Relaxed structures from a DFT study of SiH2Cl adsorbed on Si-terminated C54-TiSi2(111)

They can include metastable forms and reference structures, such as a clean host or a free molecule. Learned potentials proposed many of the starting structures, and made any amorphous part.

A slab (ClH2Si49Ti24), relaxed in rev-vdW-DF2 with the first 30 atoms held:
76
Lattice="11.8869 0 0 -3.2621 11.4608 0 0 0 22.5" pbc="T T F"
Si 0.07 2.651 6
Si 6.014 2.651 6
Si 2.945 6.471 6
Si 8.889 6.471 6
Si -0.123 10.292 6
Si 5.82 10.292 6
Si 3.042 1.896 6.934
Si 8.986 1.896 6.934
Si -0.026 5.716 6.934
Si 5.917 5.716 6.934
Si 2.849 9.536 6.934
Si 8.792 9.536 6.934
Ti 5.072 0.384 7.256
Ti 11.016 0.384 7.256
Ti 2.004 4.204 7.256
Ti 7.947 4.204 7.256
Ti -1.065 8.024 7.256
Ti 4.879 8.024 7.256
Ti -0.968 3.448 8.19
Ti 4.975 3.448 8.19
Ti 1.907 7.269 8.19
Ti 7.85 7.269 8.19
Ti -1.162 11.089 8.19
Ti 4.782 11.089 8.19
Si 1.062 1.936 8.512
Si 7.005 1.936 8.512
Si 3.937 5.757 8.512
Si 9.88 5.757 8.512
Si 0.868 9.577 8.512
Si 6.812 9.577 8.512
Si 3.991 1.21 9.454
Si 9.94 1.208 9.462
Si 0.927 5.038 9.456
Si 6.854 5.049 9.451
Si -2.139 8.848 9.456
Si 3.797 8.856 9.452
Si 2.925 3.463 9.736
Si -0.146 7.274 9.728
Si 5.787 7.284 9.736
Si 2.717 11.091 9.722
Si 8.671 11.09 9.726
Si 8.83 3.464 9.751
Si -0.009 2.724 10.511
Si 5.905 2.727 10.514
Si 2.826 6.521 10.541
Si 8.759 6.505 10.526
Si -0.244 10.341 10.539
Si 5.697 10.336 10.538
Ti 1.983 1.18 11.127
Ti 7.923 1.173 11.108
Ti -1.068 5.007 11.143
Ti 4.866 5.009 11.146
Ti 1.796 8.825 11.12
Ti 7.741 8.827 11.131
Ti 4.911 0.444 11.884
Ti 10.884 0.433 11.89
Ti 1.852 4.29 11.884
Ti -1.183 8.11 11.88
Ti 4.709 8.101 11.893
Ti 7.774 4.291 12
Si -2.324 10.385 12.248
Si 9.742 2.696 12.293
Si 3.768 2.752 12.268
Si 0.727 6.576 12.277
Si 6.653 6.6 12.277
Si 3.604 10.4 12.252
Si 0.216 2.602 12.87
Si 6.08 2.557 12.851
Si 3.063 6.445 12.902
Si 8.981 6.565 12.866
Si 0.004 10.258 12.906
Si 5.931 10.284 12.899
H 7.733 4.388 14.016
Si 8.996 3.544 14.347
H 9.892 4.43 15.141
Cl 8.259 2.093 15.649

A slab (ClH2Si49Ti24), relaxed in rev-vdW-DF2 with the first 30 atoms held:
76
Lattice="11.8869 0 0 -3.2621 11.4608 0 0 0 22.5" pbc="T T F"
Si 0.07 2.651 6
Si 6.014 2.651 6
Si 2.945 6.471 6
Si 8.889 6.471 6
Si -0.123 10.292 6
Si 5.82 10.292 6
Si 3.042 1.896 6.934
Si 8.986 1.896 6.934
Si -0.026 5.716 6.934
Si 5.917 5.716 6.934
Si 2.849 9.536 6.934
Si 8.792 9.536 6.934
Ti 5.072 0.384 7.256
Ti 11.016 0.384 7.256
Ti 2.004 4.204 7.256
Ti 7.947 4.204 7.256
Ti -1.065 8.024 7.256
Ti 4.879 8.024 7.256
Ti -0.968 3.448 8.19
Ti 4.975 3.448 8.19
Ti 1.907 7.269 8.19
Ti 7.85 7.269 8.19
Ti -1.162 11.089 8.19
Ti 4.782 11.089 8.19
Si 1.062 1.936 8.512
Si 7.005 1.936 8.512
Si 3.937 5.757 8.512
Si 9.88 5.757 8.512
Si 0.868 9.577 8.512
Si 6.812 9.577 8.512
Si 3.995 1.209 9.46
Si 9.934 1.212 9.456
Si 6.869 5.037 9.457
Si 0.912 5.051 9.451
Si -2.147 8.855 9.453
Si 3.804 8.851 9.455
Si 8.869 3.465 9.736
Si -0.156 7.285 9.736
Si 5.798 7.276 9.728
Si 2.727 11.093 9.729
Si 8.66 11.091 9.721
Si 2.887 3.465 9.752
Si -0.036 2.73 10.51
Si 5.934 2.721 10.505
Si 2.818 6.511 10.524
Si 8.769 6.522 10.541
Si -0.244 10.339 10.538
Si 5.699 10.344 10.538
Ti 1.979 1.172 11.105
Ti 7.926 1.182 11.132
Ti -1.077 5.009 11.15
Ti 4.873 5.004 11.146
Ti 1.798 8.828 11.13
Ti 7.738 8.826 11.119
Ti 4.936 0.439 11.892
Ti 10.854 0.444 11.885
Ti 7.795 4.294 11.883
Ti -1.232 8.101 11.893
Ti 4.758 8.114 11.877
Ti 1.837 4.301 12.001
Si -2.337 10.4 12.249
Si 3.782 2.692 12.312
Si 9.707 2.756 12.272
Si 0.712 6.604 12.273
Si 6.668 6.578 12.277
Si 3.615 10.388 12.251
Si 0.132 2.556 12.838
Si 6.142 2.624 12.86
Si 9.003 6.451 12.903
Si 3.048 6.559 12.864
Si -0.007 10.276 12.898
Si 5.944 10.26 12.905
H 1.756 4.404 14.029
Si 2.881 3.389 14.371
H 2.25 2.357 15.242
Cl 4.177 4.482 15.581

A slab (ClH2Si49Ti24), relaxed in rev-vdW-DF2 with the first 30 atoms held:
76
Lattice="11.8869 0 0 -3.2621 11.4608 0 0 0 22.5" pbc="T T F"
Si 0.07 2.651 6
Si 6.014 2.651 6
Si 2.945 6.471 6
Si 8.889 6.471 6
Si -0.123 10.292 6
Si 5.82 10.292 6
Si 3.042 1.896 6.934
Si 8.986 1.896 6.934
Si -0.026 5.716 6.934
Si 5.917 5.716 6.934
Si 2.849 9.536 6.934
Si 8.792 9.536 6.934
Ti 5.072 0.384 7.256
Ti 11.016 0.384 7.256
Ti 2.004 4.204 7.256
Ti 7.947 4.204 7.256
Ti -1.065 8.024 7.256
Ti 4.879 8.024 7.256
Ti -0.968 3.448 8.19
Ti 4.975 3.448 8.19
Ti 1.907 7.269 8.19
Ti 7.85 7.269 8.19
Ti -1.162 11.089 8.19
Ti 4.782 11.089 8.19
Si 1.062 1.936 8.512
Si 7.005 1.936 8.512
Si 3.937 5.757 8.512
Si 9.88 5.757 8.512
Si 0.868 9.577 8.512
Si 6.812 9.577 8.512
Si 3.998 1.211 9.455
Si 9.933 1.215 9.453
Si 0.927 5.029 9.46
Si 6.865 5.032 9.455
Si -2.156 8.871 9.451
Si 3.8 8.857 9.457
Si 2.921 3.453 9.729
Si 8.853 3.451 9.721
Si 5.801 7.285 9.736
Si 2.729 11.096 9.728
Si 8.662 11.106 9.736
Si -0.182 7.285 9.752
Si -0.051 2.698 10.538
Si 5.892 2.703 10.538
Si 2.866 6.541 10.505
Si 8.782 6.55 10.509
Si -0.251 10.331 10.524
Si 5.7 10.341 10.541
Ti 1.991 1.188 11.13
Ti 7.931 1.185 11.119
Ti -1.091 4.992 11.105
Ti 4.857 5.002 11.131
Ti 1.805 8.824 11.145
Ti 7.741 8.829 11.15
Ti 4.951 0.473 11.877
Ti 10.847 0.46 11.893
Ti 1.866 4.259 11.892
Ti 7.785 4.263 11.885
Ti 4.726 8.114 11.883
Ti -1.232 8.121 12.001
Si 9.742 2.759 12.249
Si 3.808 2.747 12.252
Si 0.711 6.512 12.313
Si 6.637 6.575 12.272
Si -2.356 10.424 12.273
Si 3.599 10.399 12.278
Si 8.948 6.376 12.836
Si 0.186 2.634 12.898
Si 6.137 2.619 12.905
Si 3.071 6.445 12.86
Si 5.934 10.27 12.903
Si -0.02 10.377 12.865
H -1.321 8.22 14.027
Si -0.199 7.202 14.37
H -0.834 6.168 15.236
Cl 1.092 8.289 15.589

A slab (ClH2Si49Ti24), relaxed in rev-vdW-DF2 with the first 30 atoms held:
76
Lattice="11.8869 0 0 -3.2621 11.4608 0 0 0 22.5" pbc="T T F"
Si 0.07 2.651 6
Si 6.014 2.651 6
Si 2.945 6.471 6
Si 8.889 6.471 6
Si -0.123 10.292 6
Si 5.82 10.292 6
Si 3.042 1.896 6.934
Si 8.986 1.896 6.934
Si -0.026 5.716 6.934
Si 5.917 5.716 6.934
Si 2.849 9.536 6.934
Si 8.792 9.536 6.934
Ti 5.072 0.384 7.256
Ti 11.016 0.384 7.256
Ti 2.004 4.204 7.256
Ti 7.947 4.204 7.256
Ti -1.065 8.024 7.256
Ti 4.879 8.024 7.256
Ti -0.968 3.448 8.19
Ti 4.975 3.448 8.19
Ti 1.907 7.269 8.19
Ti 7.85 7.269 8.19
Ti -1.162 11.089 8.19
Ti 4.782 11.089 8.19
Si 1.062 1.936 8.512
Si 7.005 1.936 8.512
Si 3.937 5.757 8.512
Si 9.88 5.757 8.512
Si 0.868 9.577 8.512
Si 6.812 9.577 8.512
Si 9.933 1.209 9.45
Si -2.148 8.864 9.447
Si 3.992 1.213 9.461
Si 0.918 5.032 9.456
Si 6.869 5.027 9.451
Si 3.798 8.849 9.464
Si 8.858 3.455 9.726
Si -0.17 7.282 9.74
Si 5.795 7.269 9.719
Si 2.726 11.094 9.738
Si 8.667 11.099 9.727
Si 2.915 3.463 9.753
Si -0.05 2.711 10.509
Si 5.9 2.704 10.536
Si 2.811 6.499 10.49
Si 8.766 6.533 10.548
Si -0.244 10.334 10.537
Si 5.699 10.345 10.542
Ti 1.986 1.18 11.136
Ti 7.934 1.185 11.125
Ti -1.095 4.994 11.086
Ti 4.876 5.013 11.125
Ti 7.737 8.83 11.109
Ti 1.792 8.808 11.172
Ti 4.937 0.448 11.9
Ti 10.847 0.442 11.888
Ti 7.799 4.278 11.888
Ti -1.235 8.101 11.896
Ti 4.786 8.13 11.87
Ti 1.861 4.277 12.016
Si 3.813 2.742 12.243
Si 9.741 2.762 12.254
Si 6.704 6.579 12.253
Si -2.347 10.397 12.253
Si 3.619 10.394 12.255
Si 0.594 6.53 12.512
Si 0.171 2.539 12.84
Si 3.121 6.536 12.786
Si 6.146 2.61 12.897
Si 9.059 6.393 12.907
Si -0.015 10.283 12.893
Si 5.956 10.266 12.913
H 2.07 4.157 13.965
Si 1.147 5.356 14.453
H 2.047 6.028 15.437
Cl -0.364 4.476 15.612

A slab (ClH2Si49Ti24), relaxed in rev-vdW-DF2 with the first 30 atoms held:
76
Lattice="11.8869 0 0 -3.2621 11.4608 0 0 0 22.5" pbc="T T F"
Si 0.07 2.651 6
Si 6.014 2.651 6
Si 2.945 6.471 6
Si 8.889 6.471 6
Si -0.123 10.292 6
Si 5.82 10.292 6
Si 3.042 1.896 6.934
Si 8.986 1.896 6.934
Si -0.026 5.716 6.934
Si 5.917 5.716 6.934
Si 2.849 9.536 6.934
Si 8.792 9.536 6.934
Ti 5.072 0.384 7.256
Ti 11.016 0.384 7.256
Ti 2.004 4.204 7.256
Ti 7.947 4.204 7.256
Ti -1.065 8.024 7.256
Ti 4.879 8.024 7.256
Ti -0.968 3.448 8.19
Ti 4.975 3.448 8.19
Ti 1.907 7.269 8.19
Ti 7.85 7.269 8.19
Ti -1.162 11.089 8.19
Ti 4.782 11.089 8.19
Si 1.062 1.936 8.512
Si 7.005 1.936 8.512
Si 3.937 5.757 8.512
Si 9.88 5.757 8.512
Si 0.868 9.577 8.512
Si 6.812 9.577 8.512
Si 3.792 8.865 9.444
Si 3.993 1.211 9.458
Si 9.939 1.212 9.459
Si 0.921 5.027 9.458
Si 6.874 5.032 9.458
Si -2.138 8.854 9.455
Si 2.912 3.45 9.729
Si 8.866 3.458 9.739
Si -0.141 7.276 9.735
Si 5.781 7.274 9.729
Si 2.724 11.102 9.731
Si 8.67 11.094 9.736
Si -0.059 2.697 10.541
Si 5.898 2.692 10.54
Si 2.828 6.532 10.537
Si 8.788 6.522 10.523
Si -0.246 10.344 10.537
Si 5.7 10.343 10.54
Ti 1.989 1.184 11.126
Ti 7.933 1.183 11.127
Ti -1.074 5.007 11.144
Ti 4.858 4.985 11.087
Ti 1.796 8.828 11.133
Ti 7.751 8.819 11.117
Ti 10.866 0.447 11.899
Ti 4.93 0.45 11.9
Ti 1.856 4.266 11.902
Ti 7.804 4.276 11.903
Ti -1.207 8.096 11.891
Ti 4.739 8.079 11.937
Si 3.627 10.398 12.24
Si 9.748 2.747 12.266
Si 3.81 2.751 12.254
Si 0.75 6.579 12.264
Si 6.639 6.557 12.264
Si -2.338 10.391 12.275
Si 0.199 2.607 12.901
Si 6.139 2.628 12.901
Si 3.086 6.397 12.884
Si 8.972 6.473 12.884
Si 5.972 10.219 12.905
Si 0 10.258 12.896
Si 5.225 7.538 14.508
H 5.255 6.13 15.034
H 4.193 8.261 15.324
Cl 7.012 8.383 15.365
